Relaxed crystal structures

Sr5PdCd4 (P4/m), relaxed in PBEsol:
{"group": "P4/m", "cell": {"a": 8.762, "c": 3.886}, "sites": [["Pd", "1a", 0, 0, 0], ["Cd", "4j", 0.4141, 0.1939, 0], ["Sr", "1d", 0.5, 0.5, 0.5], ["Sr", "4k", 0.0979, 0.2802, 0.5]]}

Sr2Mg3PdZn4 (Pmm2), relaxed in PBEsol:
{"group": "Pmm2", "cell": {"a": 4.291, "b": 4.321, "c": 11.828}, "sites": [["Mg", "1c", 0.5, 0, 0], ["Mg", "1b", 0, 0.5, 0.0005], ["Pd", "1a", 0, 0, 0.1391], ["Zn", "1a", 0, 0, 0.354], ["Mg", "1c", 0.5, 0, 0.4948], ["Zn", "1b", 0, 0.5, 0.4946], ["Zn", "1d", 0.5, 0.5, 0.6319], ["Zn", "1d", 0.5, 0.5, 0.8462], ["Sr", "1d", 0.5, 0.5, 0.2473], ["Sr", "1a", 0, 0, 0.7392]]}

Sr2Mg3PtZn4 (P4mm), relaxed in PBEsol:
{"group": "P4mm", "cell": {"a": 4.369, "c": 11.484}, "sites": [["Mg", "2c", 0.5, 0, 0], ["Pt", "1a", 0, 0, 0.1362], ["Mg", "1a", 0, 0, 0.3661], ["Zn", "2c", 0.5, 0, 0.5093], ["Zn", "1b", 0.5, 0.5, 0.6214], ["Zn", "1b", 0.5, 0.5, 0.8419], ["Sr", "1b", 0.5, 0.5, 0.2429], ["Sr", "1a", 0, 0, 0.7329]]}
